Relaxed point defects in GeSi4C5 (P21)

Each is one defect in a periodic cell, named by the atoms that it adds and removes. Nearby atoms may have rearranged, and its site needn't be the most stable one. Unless it was free, the lattice is the bulk crystal's, which may come from another functional.

One C vacancy (C39Ge8Si32, charge -4), relaxed in r2SCAN:
79
Lattice="2.6875 -5.1009 7.759 -2.6875 -5.1009 -7.759 10.7492 0 0.001" pbc="T T T"
Si 4.48 -5.09 -7.73
C -1.71 -5.766 -6.198
C 3.7 -5.782 -6.201
Ge 7.178 -5.095 -6.205
Ge 1.8 -4.695 -6.212
Si 4.475 -5.099 -4.657
C 0.851 -5.783 -4.559
C 6.25 -5.765 -4.579
Si -0.867 -5.097 -4.636
C -0.903 -3.208 -4.629
C 4.515 -3.208 -4.639
C 1.811 -3.211 -3.169
C 7.2 -3.212 -3.159
Si 3.583 -7.664 -3.103
Si 8.954 -7.659 -3.117
C 3.575 -5.756 -3.117
C 8.942 -5.753 -3.104
Si 1.787 -5.094 -3.119
Si 7.168 -5.102 -3.089
Si 3.57 -2.576 -3.144
Si 8.969 -2.572 -3.13
C 4.39 -8.317 -1.575
C 9.778 -8.307 -1.566
Si 4.439 -5.109 -1.564
Si 9.841 -5.107 -1.572
C 4.397 -3.212 -1.556
C 9.78 -3.215 -1.552
Ge 0.909 -2.552 -1.567
Ge 6.254 -2.547 -1.552
Ge 0.921 -7.651 -1.541
Ge 6.242 -7.672 -1.517
C 0.892 -5.652 -1.535
C 6.256 -5.663 -1.537
C 3.553 -5.751 -0.071
C 8.934 -5.765 -0.067
C 3.539 -0.683 -0.096
C 8.937 -0.662 -0.073
Si 1.827 -10.193 0.002
Si 8.935 -7.661 -0.003
Si 1.822 -5.105 0.009
Si 7.168 -5.108 0.021
Si 3.575 -2.52 0.002
Si 8.943 -2.549 -0.01
C 1.822 -8.316 0.057
C 7.211 -8.315 0.074
C 1.814 -3.216 0.086
C 7.193 -3.215 0.058
Si 3.713 -7.7 0.231
C 9.869 -8.201 1.543
Ge 4.487 -5.089 1.549
C 4.49 -3.089 1.544
C 9.859 -3.105 1.546
Si 0.953 -7.676 1.577
Si 6.027 -7.7 1.571
C 0.981 -5.771 1.563
C 6.361 -5.747 1.554
Ge 9.866 -5.108 1.555
Si 0.923 -2.552 1.576
Si 6.287 -2.521 1.572
Si 3.727 -7.698 2.863
Si 8.938 -7.666 3.099
Si 1.819 -5.119 3.122
Si 7.162 -5.116 3.1
C 1.796 -3.205 3.113
C 7.173 -3.203 3.107
Si 8.942 -2.553 3.106
Si 3.587 -2.52 3.098
C 8.933 -5.767 3.173
C 3.555 -5.747 3.176
C 6.264 -5.761 4.632
C 11.634 -5.756 4.649
Si 4.481 -5.109 4.642
C 4.514 -3.216 4.585
C 9.882 -3.212 4.587
Si 9.855 -5.103 4.664
C 3.571 -5.654 6.213
C 8.947 -5.655 6.218
Si 7.124 -5.096 6.193
Si 12.526 -5.098 6.181

One C vacancy (C39Ge8Si32, charge +2), loosely relaxed in r2SCAN:
79
Lattice="2.6875 -5.1009 7.759 -2.6875 -5.1009 -7.759 10.7492 0 0.001" pbc="T T T"
C 3.659 -5.758 -6.205
C -1.723 -5.743 -6.197
Ge 1.803 -5.104 -6.198
Ge 7.151 -5.103 -6.211
C -0.88 -3.203 -4.674
C 4.481 -3.203 -4.651
C 0.867 -5.758 -4.587
C 6.244 -5.76 -4.592
Si -0.885 -5.11 -4.636
Si 4.486 -5.109 -4.648
C 1.825 -3.213 -3.179
C 7.192 -3.208 -3.173
Si 3.587 -7.648 -3.133
Si 8.961 -7.649 -3.118
C 3.579 -5.75 -3.118
C 8.952 -5.748 -3.117
Si 1.809 -5.105 -3.107
Si 7.17 -5.098 -3.106
Si 3.582 -2.553 -3.12
Si 8.938 -2.548 -3.115
C 4.393 -8.317 -1.569
Ge 6.285 -7.633 -1.552
Si 4.464 -5.091 -1.593
Si 9.822 -5.106 -1.572
C 4.403 -3.205 -1.559
C 9.775 -3.216 -1.567
Ge 0.889 -2.579 -1.56
Ge 6.268 -2.541 -1.551
C 9.792 -8.315 -1.54
Ge 0.897 -7.643 -1.543
C 0.895 -5.657 -1.532
C 6.26 -5.649 -1.547
C 8.924 -5.759 -0.069
C 3.556 -5.75 -0.067
C 8.925 -0.661 -0.069
C 3.567 -0.647 -0.068
Si 7.171 -10.198 0.003
Si 3.708 -7.586 -0.029
Si 8.936 -7.638 -0.01
Si 1.802 -5.093 0.007
Si 7.17 -5.091 0.004
Si 3.581 -2.568 -0.001
Si 8.942 -2.546 -0.011
Si 1.794 -0.209 -0.012
C 7.189 -8.31 0.065
C 1.821 -3.211 0.068
C 7.192 -3.208 0.064
C 4.464 -8.213 1.539
C 9.859 -8.211 1.529
Ge 9.836 -5.085 1.544
C 9.861 -3.099 1.539
Si 6.302 -7.642 1.567
C 6.345 -5.758 1.555
C 0.973 -5.75 1.557
Ge 4.493 -5.087 1.568
C 4.492 -3.098 1.56
Si 0.912 -2.569 1.574
Si 6.3 -2.547 1.572
Si 0.84 -7.588 1.672
Si 3.583 -7.639 3.103
Si 8.943 -7.643 3.113
Si 1.806 -5.097 3.132
Si 7.173 -5.106 3.114
C 1.804 -3.196 3.115
C 7.179 -3.2 3.112
Si 3.574 -2.542 3.111
Si 8.955 -2.547 3.102
C 3.556 -5.757 3.173
C 8.932 -5.759 3.165
C 6.265 -5.751 4.643
C 11.638 -5.748 4.645
C 4.517 -3.214 4.613
C 9.89 -3.21 4.593
Si 4.498 -5.103 4.651
Si 9.857 -5.099 4.655
C 8.948 -5.65 6.212
C 3.567 -5.649 6.201
Si 7.154 -5.106 6.171
Si 12.505 -5.104 6.189

One C vacancy (C39Ge8Si32, charge -2), loosely relaxed in r2SCAN:
79
Lattice="2.6875 -5.1009 7.759 -2.6875 -5.1009 -7.759 10.7492 0 0.001" pbc="T T T"
Si 4.487 -5.095 -7.749
Si -0.975 -5.038 -7.631
C 3.659 -5.757 -6.195
Ge 1.79 -5.07 -6.203
Ge 7.172 -5.101 -6.21
C -1.76 -5.853 -6.133
C -0.849 -3.23 -4.696
C 0.866 -5.762 -4.59
C 6.231 -5.775 -4.589
Si -0.898 -5.119 -4.638
Si 4.487 -5.104 -4.636
C 4.538 -3.196 -4.642
C 1.849 -3.189 -3.164
C 7.212 -3.222 -3.184
Si 8.973 -2.572 -3.181
Si 8.934 -7.673 -3.123
Si 3.539 -7.646 -3.081
C 8.942 -5.765 -3.11
C 3.569 -5.733 -3.104
Si 1.783 -5.08 -3.104
Si 7.175 -5.112 -3.109
Si 3.599 -2.537 -3.12
C 9.726 -8.321 -1.595
C 0.869 -5.583 -1.581
Si 4.467 -5.07 -1.569
Si 9.833 -5.095 -1.588
C 4.408 -3.177 -1.555
C 9.763 -3.203 -1.58
Ge 6.273 -2.534 -1.565
C 4.302 -8.285 -1.48
Ge 6.214 -7.646 -1.523
C 6.262 -5.647 -1.546
Ge 0.89 -2.527 -1.547
Ge 0.886 -7.618 -1.423
C 8.931 -5.775 -0.081
C 3.594 -5.679 -0.065
C 8.921 -0.674 -0.076
Si 8.967 -7.673 -0.027
Si 1.806 -5.078 -0.022
Si 7.184 -5.101 0.007
Si 8.946 -2.558 -0.02
Si 3.555 -2.52 0.006
C 3.519 -0.63 -0.04
C 7.193 -8.309 0.07
C 1.813 -3.195 0.066
C 7.185 -3.21 0.068
Si 3.475 -7.551 0.159
Si 1.274 -7.839 1.182
C 9.944 -8.23 1.474
C 1.018 -5.819 1.495
Ge 9.901 -5.156 1.528
C 9.846 -3.143 1.535
C 4.559 -8.189 1.591
Si 6.326 -7.649 1.588
C 6.36 -5.753 1.565
Ge 4.492 -5.072 1.563
C 4.479 -3.081 1.558
Si 0.897 -2.592 1.586
Si 6.282 -2.544 1.583
Si 3.596 -7.657 3.108
Si 9.027 -7.669 3.05
Si 1.792 -5.155 3.077
Si 7.181 -5.108 3.125
C 1.786 -3.237 3.11
C 7.156 -3.197 3.132
Si 8.938 -2.565 3.094
Si 3.56 -2.547 3.128
C 3.563 -5.761 3.181
C 8.94 -5.778 3.158
C 11.63 -5.768 4.625
Si 9.853 -5.106 4.648
C 4.482 -3.195 4.612
C 9.84 -3.215 4.592
C 6.261 -5.73 4.656
Si 4.469 -5.079 4.685
C 3.563 -5.637 6.242
C 8.931 -5.637 6.218
Si 7.104 -5.074 6.22
Si 12.509 -5.095 6.17

One C vacancy (C39Ge8Si32, charge -3, atomic moments summing to 0.5 μB), loosely relaxed in r2SCAN:
79
Lattice="2.6875 -5.1009 7.759 -2.6875 -5.1009 -7.759 10.7492 0 0.001" pbc="T T T"
Si 4.486 -5.093 -7.737
C -1.711 -5.767 -6.199
C 3.686 -5.78 -6.2
Ge 7.177 -5.094 -6.207
Ge 1.79 -4.859 -6.199
Si 4.475 -5.102 -4.654
C 4.489 -3.203 -4.664
C 0.852 -5.793 -4.565
C 6.248 -5.761 -4.583
Si -0.878 -5.104 -4.635
C -0.93 -3.213 -4.626
C 1.805 -3.213 -3.236
C 7.183 -3.211 -3.162
Si 3.563 -2.569 -3.156
Si 3.587 -7.663 -3.074
Si 8.958 -7.66 -3.117
C 3.577 -5.755 -3.112
C 8.944 -5.755 -3.104
Si 1.79 -5.099 -3.124
Si 7.167 -5.101 -3.091
Si 8.951 -2.568 -3.124
C 9.794 -8.308 -1.567
Si 4.443 -5.111 -1.56
Si 9.843 -5.106 -1.574
C 4.386 -3.212 -1.566
C 9.777 -3.214 -1.558
Ge 0.903 -2.551 -1.595
Ge 6.248 -2.545 -1.552
C 4.394 -8.313 -1.51
Ge 0.933 -7.653 -1.536
Ge 6.248 -7.665 -1.523
C 0.898 -5.652 -1.538
C 6.259 -5.659 -1.536
C 8.939 -5.763 -0.069
C 3.561 -5.748 -0.056
C 3.548 -0.686 -0.08
C 8.938 -0.661 -0.072
Si 1.824 -10.194 0.007
Si 8.95 -7.656 -0.012
Si 1.822 -5.105 0.011
Si 7.179 -5.097 0.015
Si 3.572 -2.534 -0.003
Si 8.947 -2.547 -0.011
C 1.836 -8.318 0.075
C 7.229 -8.316 0.054
C 1.811 -3.214 0.064
C 7.194 -3.208 0.059
Si 3.702 -7.667 0.311
C 9.863 -8.2 1.54
Si 6.122 -7.661 1.513
C 4.491 -3.092 1.544
C 9.858 -3.104 1.545
Si 0.935 -7.673 1.575
C 0.978 -5.77 1.562
C 6.38 -5.727 1.558
Ge 4.497 -5.084 1.555
Ge 9.866 -5.103 1.554
Si 0.92 -2.552 1.567
Si 6.288 -2.531 1.579
Si 3.609 -7.673 2.845
Si 8.931 -7.66 3.091
Si 1.814 -5.115 3.119
Si 7.174 -5.105 3.111
C 1.796 -3.205 3.107
C 7.177 -3.197 3.127
Si 3.587 -2.537 3.101
Si 8.948 -2.549 3.109
C 8.935 -5.766 3.174
C 3.554 -5.744 3.176
C 6.267 -5.754 4.639
Si 4.484 -5.108 4.647
C 4.52 -3.216 4.591
C 9.884 -3.211 4.589
C 11.635 -5.754 4.65
Si 9.858 -5.102 4.663
C 3.578 -5.655 6.214
C 8.948 -5.654 6.219
Si 7.131 -5.093 6.204
Si 12.53 -5.099 6.182

One C vacancy (C39Ge8Si32, charge +1, atomic moments summing to 0.5 μB), loosely relaxed in r2SCAN:
79
Lattice="2.6875 -5.1009 7.759 -2.6875 -5.1009 -7.759 10.7492 0 0.001" pbc="T T T"
Si 4.488 -5.1 -7.755
C -1.727 -5.779 -6.169
C 3.663 -5.762 -6.203
Ge 1.805 -5.104 -6.203
Ge 7.162 -5.113 -6.208
C -0.877 -3.209 -4.651
C 4.488 -3.204 -4.657
C 0.867 -5.76 -4.593
C 6.241 -5.765 -4.591
Si -0.89 -5.117 -4.627
Si 4.486 -5.111 -4.647
C 1.828 -3.196 -3.174
C 7.194 -3.213 -3.173
Si 3.573 -7.652 -3.136
Si 8.959 -7.653 -3.115
C 3.571 -5.748 -3.12
C 8.946 -5.749 -3.107
Si 1.797 -5.086 -3.114
Si 7.169 -5.104 -3.105
Si 3.585 -2.552 -3.122
Si 8.944 -2.546 -3.114
C 4.37 -8.325 -1.564
C 9.792 -8.3 -1.553
Ge 0.916 -7.582 -1.552
C 0.877 -5.598 -1.566
Si 4.455 -5.103 -1.588
Si 9.824 -5.086 -1.578
C 4.401 -3.214 -1.562
C 9.778 -3.195 -1.562
Ge 6.264 -2.547 -1.552
Ge 6.265 -7.642 -1.547
C 6.255 -5.656 -1.546
Ge 0.899 -2.541 -1.545
C 3.541 -5.766 -0.068
C 8.927 -5.758 -0.073
C 3.576 -0.669 -0.06
C 8.93 -0.659 -0.069
Si 3.611 -7.627 -0.023
Si 8.947 -7.641 -0.02
Si 1.792 -5.088 -0.01
Si 7.171 -5.096 0.004
Si 3.578 -2.564 -0.003
Si 8.945 -2.545 -0.01
C 7.191 -8.312 0.064
C 1.821 -3.209 0.072
C 7.193 -3.211 0.063
Si 1.823 -0.081 0.065
C 4.462 -8.212 1.538
C 9.878 -8.221 1.517
C 0.985 -5.78 1.541
Ge 9.849 -5.103 1.541
C 4.49 -3.108 1.547
C 9.861 -3.113 1.539
Si 0.901 -7.652 1.616
Si 6.295 -7.646 1.563
C 6.343 -5.761 1.555
Ge 4.482 -5.097 1.563
Si 0.914 -2.571 1.579
Si 6.295 -2.553 1.57
Si 8.958 -7.65 3.102
Si 3.584 -7.642 3.109
Si 1.806 -5.11 3.123
Si 7.173 -5.11 3.115
C 1.8 -3.208 3.114
C 7.179 -3.204 3.109
Si 8.953 -2.555 3.1
Si 3.573 -2.546 3.102
C 3.558 -5.76 3.181
C 8.935 -5.765 3.164
C 6.266 -5.75 4.644
C 11.643 -5.746 4.648
C 4.511 -3.203 4.583
C 9.879 -3.213 4.594
Si 4.494 -5.086 4.665
Si 9.86 -5.102 4.657
C 8.949 -5.654 6.213
C 3.59 -5.609 6.239
Si 7.147 -5.114 6.18
Si 12.524 -5.085 6.193

One C vacancy (C39Ge8Si32, charge -1, atomic moments summing to 0.5 μB), loosely relaxed in r2SCAN:
79
Lattice="2.6875 -5.1009 7.759 -2.6875 -5.1009 -7.759 10.7492 0 0.001" pbc="T T T"
Si 4.486 -5.096 -7.752
Si -0.972 -5.047 -7.598
C 3.654 -5.753 -6.2
Ge 1.785 -5.075 -6.206
Ge 7.16 -5.121 -6.2
C -1.763 -5.853 -6.117
C 4.512 -3.196 -4.655
C 0.866 -5.763 -4.592
C 6.227 -5.776 -4.584
Si -0.897 -5.131 -4.618
Si 4.481 -5.105 -4.64
C -0.862 -3.231 -4.65
C 1.841 -3.184 -3.17
C 7.202 -3.221 -3.178
Si 8.959 -7.671 -3.113
Si 3.56 -7.646 -3.117
C 8.943 -5.763 -3.098
C 3.569 -5.735 -3.112
Si 1.786 -5.076 -3.11
Si 7.173 -5.112 -3.105
Si 8.959 -2.563 -3.143
Si 3.593 -2.537 -3.124
C 9.784 -8.307 -1.574
C 0.873 -5.574 -1.583
Si 4.462 -5.073 -1.579
Si 9.834 -5.09 -1.581
C 4.401 -3.18 -1.559
C 9.769 -3.197 -1.566
Ge 6.268 -2.537 -1.559
C 4.344 -8.294 -1.529
Ge 0.975 -7.587 -1.483
Ge 6.241 -7.643 -1.538
C 6.259 -5.648 -1.545
Ge 0.894 -2.519 -1.54
C 8.931 -5.772 -0.076
C 3.577 -5.694 -0.071
C 8.924 -0.67 -0.072
Si 8.972 -7.663 -0.029
Si 3.501 -7.56 0.027
Si 1.801 -5.083 -0.022
Si 7.181 -5.099 0.006
Si 8.947 -2.556 -0.012
Si 3.553 -2.521 0.001
C 3.513 -0.618 -0.044
C 7.198 -8.309 0.064
C 1.811 -3.2 0.073
C 7.188 -3.209 0.064
Si 1.106 -7.854 1.382
C 4.497 -8.187 1.546
C 9.922 -8.237 1.496
C 1.018 -5.849 1.501
Ge 9.889 -5.153 1.532
C 4.484 -3.083 1.54
C 9.852 -3.148 1.539
Si 6.301 -7.645 1.568
C 6.351 -5.754 1.559
Ge 4.487 -5.075 1.559
Si 0.9 -2.596 1.593
Si 6.287 -2.543 1.573
Si 3.589 -7.653 3.104
Si 8.998 -7.664 3.071
Si 1.801 -5.153 3.091
Si 7.179 -5.107 3.118
C 1.795 -3.241 3.112
C 7.171 -3.199 3.115
Si 8.95 -2.567 3.097
Si 3.569 -2.549 3.107
C 3.565 -5.764 3.182
C 8.94 -5.777 3.162
C 11.635 -5.76 4.637
C 6.263 -5.734 4.649
C 4.505 -3.195 4.57
C 9.867 -3.216 4.594
Si 4.48 -5.074 4.679
Si 9.857 -5.106 4.654
C 8.932 -5.642 6.218
Si 7.112 -5.083 6.205
Si 12.522 -5.085 6.183
C 3.578 -5.609 6.255

One Si vacancy (C40Ge8Si31, charge -4), relaxed in r2SCAN:
79
Lattice="2.6875 -5.1009 7.759 -2.6875 -5.1009 -7.759 10.7492 0 0.001" pbc="T T T"
C -1.795 -5.831 -6.377
C 3.676 -5.748 -6.223
Ge 1.748 -5.11 -6.167
Ge 7.237 -5.112 -6.196
C 4.488 -3.201 -4.651
C 1.049 -5.832 -4.594
C 6.24 -5.758 -4.583
Si 4.486 -5.118 -4.643
C 1.824 -3.211 -3.179
C 7.198 -3.216 -3.167
Si 8.983 -2.57 -3.16
Si 3.566 -7.64 -3.118
Si 8.953 -7.602 -3.116
C 3.601 -5.738 -3.088
Si 1.769 -5.116 -3.148
Si 7.219 -5.125 -3.094
Si 3.568 -2.563 -3.123
C 8.841 -5.829 -2.937
C 4.402 -8.308 -1.56
C 9.785 -8.32 -1.552
Ge 0.893 -7.643 -1.552
Ge 6.273 -7.624 -1.561
C 0.886 -5.651 -1.553
Si 4.451 -5.098 -1.56
Si 9.808 -5.12 -1.619
C 4.401 -3.203 -1.56
C 9.775 -3.21 -1.556
Ge 0.891 -2.541 -1.558
Ge 6.274 -2.547 -1.56
C 6.233 -5.633 -1.52
C 3.54 -5.768 -0.065
C 3.549 -0.659 -0.08
C 8.914 -0.651 -0.079
Si 7.184 -10.197 0
Si 3.562 -7.659 0
Si 8.967 -7.639 -0.005
C 8.945 -5.751 -0.032
Si 1.784 -5.094 -0.005
Si 7.191 -5.1 0.004
Si 3.563 -2.541 -0.008
Si 8.962 -2.533 -0.008
Si 1.769 -0.016 0.025
C 1.816 -8.314 0.064
C 7.2 -8.304 0.06
C 1.826 -3.221 0.057
C 7.198 -3.208 0.067
C 4.489 -8.202 1.54
C 9.866 -8.204 1.547
C 0.96 -5.742 1.535
Ge 4.481 -5.089 1.541
C 4.489 -3.108 1.523
Si 0.946 -7.661 1.616
Si 6.285 -7.658 1.567
C 6.354 -5.762 1.558
Ge 9.863 -5.088 1.563
C 9.852 -3.107 1.554
Si 0.921 -2.496 1.569
Si 6.283 -2.531 1.566
C 1.804 -8.111 3.113
Si 3.53 -7.66 3.099
Si 8.968 -7.664 3.102
C 3.587 -5.743 3.15
Si 1.799 -5.118 3.113
Si 7.176 -5.107 3.118
C 1.799 -3.208 3.112
C 7.168 -3.194 3.109
Si 3.577 -2.497 3.099
Si 8.959 -2.541 3.101
C 8.929 -5.769 3.186
C 6.267 -5.751 4.639
Si 4.484 -5.091 4.634
C 4.512 -3.217 4.591
C 9.871 -3.22 4.585
C 11.621 -5.733 4.665
Si 9.861 -5.095 4.666
C 3.585 -5.647 6.162
C 8.937 -5.649 6.216
Si 7.136 -5.1 6.19
Si 12.524 -5.099 6.184

One Si vacancy (C40Ge8Si31, charge -3, atomic moments summing to 0.5 μB), relaxed in r2SCAN:
79
Lattice="2.6875 -5.1009 7.759 -2.6875 -5.1009 -7.759 10.7492 0 0.001" pbc="T T T"
C -1.768 -5.832 -6.365
C 3.664 -5.749 -6.213
Ge 1.763 -5.085 -6.215
Ge 7.244 -5.108 -6.188
C 4.49 -3.198 -4.651
C 1.049 -5.835 -4.602
C 6.241 -5.758 -4.583
Si 4.49 -5.11 -4.643
C 1.818 -3.2 -3.175
C 7.199 -3.216 -3.167
Si 8.986 -2.577 -3.161
Si 3.566 -7.648 -3.123
Si 8.947 -7.605 -3.108
C 3.573 -5.741 -3.108
Si 1.765 -5.083 -3.101
Si 7.223 -5.122 -3.096
Si 3.57 -2.557 -3.126
C 8.852 -5.829 -2.945
C 4.398 -8.305 -1.564
C 9.783 -8.32 -1.551
Ge 6.271 -7.627 -1.561
Si 4.444 -5.095 -1.566
Si 9.797 -5.118 -1.61
C 4.397 -3.202 -1.564
C 9.772 -3.209 -1.553
Ge 0.883 -2.537 -1.55
Ge 6.274 -2.549 -1.561
Ge 0.887 -7.645 -1.547
C 0.875 -5.651 -1.546
C 6.227 -5.637 -1.53
C 3.539 -5.765 -0.069
C 3.551 -0.658 -0.087
C 8.92 -0.653 -0.065
Si 7.186 -10.195 0
Si 3.561 -7.653 -0.006
Si 8.968 -7.641 0
C 8.942 -5.753 -0.029
Si 1.783 -5.094 0.001
Si 7.188 -5.101 -0.001
Si 3.564 -2.543 -0.012
Si 8.96 -2.536 -0.003
Si 1.774 -0.012 0.015
C 1.819 -8.314 0.062
C 7.199 -8.305 0.061
C 1.828 -3.221 0.057
C 7.195 -3.208 0.067
C 4.492 -8.195 1.536
C 0.962 -5.745 1.539
Ge 4.486 -5.094 1.538
C 4.49 -3.105 1.526
C 9.873 -8.205 1.55
Si 0.952 -7.664 1.618
Si 6.293 -7.651 1.566
C 6.356 -5.758 1.556
Ge 9.863 -5.088 1.564
C 9.858 -3.106 1.554
Si 0.925 -2.506 1.567
Si 6.288 -2.539 1.566
C 1.818 -8.127 3.114
Si 8.972 -7.661 3.102
Si 3.533 -7.649 3.096
C 3.589 -5.738 3.149
Si 1.796 -5.131 3.119
Si 7.179 -5.108 3.118
C 1.792 -3.213 3.113
C 7.17 -3.195 3.109
Si 3.556 -2.556 3.091
Si 8.962 -2.541 3.101
C 8.931 -5.767 3.186
C 6.265 -5.748 4.637
Si 4.483 -5.092 4.636
C 4.507 -3.211 4.587
C 9.87 -3.22 4.587
C 11.621 -5.739 4.667
Si 9.863 -5.096 4.668
C 8.938 -5.65 6.218
C 3.579 -5.645 6.168
Si 7.139 -5.097 6.181
Si 12.517 -5.098 6.187

One Ge vacancy (C40Ge7Si32, charge -4), relaxed in r2SCAN:
79
Lattice="2.6875 -5.1009 7.759 -2.6875 -5.1009 -7.759 10.7492 0 0.001" pbc="T T T"
Si 4.451 -5.115 -7.705
C -1.717 -5.756 -6.199
C 3.813 -5.811 -6.202
Ge 7.167 -5.108 -6.208
Si 4.447 -5.128 -4.688
C 4.49 -3.204 -4.65
C 6.255 -5.748 -4.561
Si -0.831 -5.127 -4.645
C -0.883 -3.203 -4.645
C 0.794 -5.815 -4.455
Si 1.777 -5.119 -3.151
C 1.823 -3.212 -3.166
C 7.198 -3.204 -3.17
Si 3.58 -7.658 -3.114
Si 8.961 -7.637 -3.126
C 3.578 -5.754 -3.113
C 8.926 -5.735 -3.097
Si 7.169 -5.098 -3.087
Si 3.579 -2.557 -3.122
Si 8.963 -2.559 -3.127
C 4.399 -8.314 -1.557
C 9.781 -8.299 -1.566
Ge 0.914 -7.632 -1.554
Si 4.441 -5.099 -1.577
Si 9.847 -5.101 -1.579
C 4.407 -3.217 -1.561
C 9.781 -3.205 -1.559
Ge 0.913 -2.528 -1.551
Ge 6.255 -7.657 -1.539
C 6.252 -5.655 -1.535
C 0.899 -5.638 -1.512
Ge 6.257 -2.536 -1.547
C 3.481 -0.711 -0.195
C 3.545 -5.755 -0.081
C 8.934 -5.758 -0.069
C 8.941 -0.645 -0.096
Si 3.605 -7.678 0.046
Si 8.941 -7.652 -0.011
Si 1.811 -5.091 0.016
Si 7.173 -5.092 0.008
Si 3.579 -2.479 0.001
Si 8.936 -2.528 -0.013
Si 1.862 -0.014 0.011
C 1.821 -8.315 0.068
C 7.198 -8.313 0.067
C 1.816 -3.213 0.079
C 7.193 -3.215 0.056
C 9.863 -8.201 1.541
C 4.494 -8.074 1.545
C 6.377 -5.753 1.548
C 4.491 -3.105 1.544
C 9.856 -3.091 1.542
Si 0.934 -7.664 1.572
Si 6.236 -7.68 1.572
C 0.978 -5.765 1.569
Ge 4.487 -5.104 1.55
Ge 9.864 -5.091 1.551
Si 0.926 -2.54 1.573
Si 6.286 -2.482 1.572
Si 3.617 -7.68 3.052
Si 8.941 -7.658 3.098
Si 1.805 -5.1 3.124
Si 7.168 -5.102 3.104
C 1.793 -3.203 3.109
C 7.175 -3.205 3.117
Si 3.591 -2.481 3.097
Si 8.936 -2.532 3.103
C 3.545 -5.754 3.188
C 8.934 -5.761 3.165
C 6.275 -5.751 4.61
C 11.626 -5.747 4.641
C 4.518 -3.218 4.59
C 9.884 -3.205 4.587
Si 4.492 -5.101 4.657
Si 9.851 -5.099 4.662
C 3.556 -5.636 6.207
C 8.948 -5.647 6.209
Si 7.115 -5.12 6.229
Si 12.525 -5.094 6.173

One Ge vacancy (C40Ge7Si32, charge -3, atomic moments summing to 0.5 μB), relaxed in r2SCAN:
79
Lattice="2.6875 -5.1009 7.759 -2.6875 -5.1009 -7.759 10.7492 0 0.001" pbc="T T T"
Si -0.87 -5.086 -7.726
Si 4.464 -5.112 -7.709
C -1.72 -5.755 -6.19
C 3.803 -5.81 -6.214
Ge 7.162 -5.103 -6.203
Si 4.443 -5.125 -4.691
C 6.247 -5.748 -4.564
Si -0.84 -5.123 -4.636
C -0.884 -3.202 -4.644
C 4.489 -3.204 -4.649
C 0.789 -5.815 -4.475
Si 1.773 -5.115 -3.159
C 1.822 -3.212 -3.171
C 7.194 -3.203 -3.17
Si 3.579 -7.653 -3.119
Si 8.959 -7.639 -3.128
C 3.57 -5.752 -3.119
C 8.921 -5.738 -3.098
Si 7.164 -5.096 -3.087
Si 3.577 -2.564 -3.126
Si 8.961 -2.56 -3.128
C 4.401 -8.303 -1.556
C 9.782 -8.298 -1.565
Ge 0.908 -7.629 -1.555
Si 4.438 -5.103 -1.581
Si 9.839 -5.1 -1.58
C 4.403 -3.215 -1.562
C 9.778 -3.204 -1.559
Ge 0.904 -2.542 -1.557
Ge 6.264 -7.65 -1.539
C 6.248 -5.653 -1.534
C 0.893 -5.638 -1.523
Ge 6.261 -2.54 -1.549
C 3.478 -0.722 -0.204
C 3.543 -5.75 -0.083
C 8.934 -5.758 -0.068
C 8.947 -0.646 -0.092
Si 3.605 -7.666 0.047
Si 8.943 -7.65 -0.007
Si 1.807 -5.095 0.009
Si 7.175 -5.092 0.01
Si 3.586 -2.545 0.014
Si 8.939 -2.53 -0.011
C 1.82 -8.304 0.071
C 7.2 -8.313 0.066
C 1.814 -3.211 0.075
C 7.194 -3.215 0.055
C 9.865 -8.2 1.543
C 4.491 -8.087 1.535
C 9.858 -3.093 1.542
Si 0.93 -7.656 1.58
Si 6.236 -7.683 1.57
C 0.98 -5.76 1.569
C 6.376 -5.754 1.556
Ge 4.49 -5.115 1.552
Ge 9.864 -5.092 1.551
C 4.499 -3.107 1.552
Si 0.922 -2.541 1.576
Si 6.295 -2.486 1.568
Si 3.615 -7.683 3.045
Si 8.941 -7.656 3.098
Si 1.81 -5.1 3.125
Si 7.174 -5.1 3.11
C 1.795 -3.204 3.106
C 7.177 -3.204 3.117
Si 3.585 -2.486 3.097
Si 8.941 -2.532 3.102
C 3.551 -5.755 3.191
C 8.938 -5.76 3.17
C 6.271 -5.751 4.636
C 11.637 -5.748 4.646
C 4.517 -3.214 4.59
C 9.884 -3.205 4.587
Si 4.49 -5.095 4.659
Si 9.861 -5.096 4.663
C 3.576 -5.644 6.216
C 8.957 -5.649 6.212
Si 7.157 -5.088 6.202
Si 12.53 -5.091 6.181
